Relaxed point defects in InNaSe2 (R-3m)

Each is one defect in a periodic cell, named by the atoms that it adds and removes. Nearby atoms may have rearranged, and its site needn't be the most stable one. Unless it was free, the lattice is the bulk crystal's, which may come from another functional.

One In vacancy (In15Na16Se32, net moment 1 μB), relaxed in r2SCAN+rVV10:
63
Lattice="7.9553 -4.593 -6.9061 0 9.186 -6.9061 15.9107 9.186 -6.9061" pbc="T T T"
Na 21.87 12.683 -17.339
Na 19.882 9.119 -17.204
Se 11.953 6.914 -15.369
Se 17.89 10.293 -15.363
Se 15.844 13.713 -15.408
Se 19.924 6.793 -15.316
Se 15.934 6.887 -15.335
Se 13.915 10.328 -15.341
In 17.888 15.002 -14.06
In 15.93 4.595 -13.777
In 13.916 8.018 -13.802
In 17.92 8.017 -13.79
In 15.929 11.451 -13.819
In 19.881 11.5 -13.848
In 19.96 4.62 -13.565
Se 15.662 16.501 -12.846
Se 9.979 5.765 -12.258
Se 19.872 9.268 -12.319
Se 17.821 12.78 -12.347
Se 17.847 5.735 -12.21
Se 13.909 5.756 -12.236
Se 11.938 9.173 -12.243
Se 15.901 9.179 -12.247
Se 13.906 12.569 -12.231
Se 21.784 5.895 -12.104
Na 13.868 3.406 -10.421
Na 17.868 3.39 -10.359
Na 9.926 3.509 -10.424
Na 11.884 6.836 -10.379
Na 8.007 6.896 -10.355
Na 15.961 6.909 -10.286
Na 9.953 10.318 -10.339
Na 13.988 10.35 -10.295
Na 15.889 13.709 -10.34
Se 2.17 8.033 -8.615
Se 7.959 -2.255 -8.461
Se 5.986 1.144 -8.483
Se 9.931 1.146 -8.475
Se 3.999 4.544 -8.509
Se 11.888 4.549 -8.488
Se 7.955 4.581 -8.472
Se 10.114 8.044 -8.372
Se 6.047 8.064 -8.4
Se 14.416 8.035 -7.872
In 6.014 -1.214 -6.886
In 9.902 -1.222 -6.906
In 11.894 2.227 -6.906
In 7.942 2.281 -6.916
In 13.788 5.509 -6.906
In 5.939 5.748 -6.928
In 9.909 5.741 -6.9
In 3.898 9.194 -6.926
Se 9.942 3.435 -5.378
Se 5.954 3.464 -5.384
Se 3.877 6.872 -5.403
Se 7.925 6.86 -5.355
Se 7.967 0.029 -5.35
Se 11.91 6.798 -5.311
Na 4.021 -2.222 -3.453
Na 5.964 1.144 -3.453
Na 1.969 1.196 -3.458
Na 3.959 4.592 -3.474
Na 7.94 4.566 -3.453
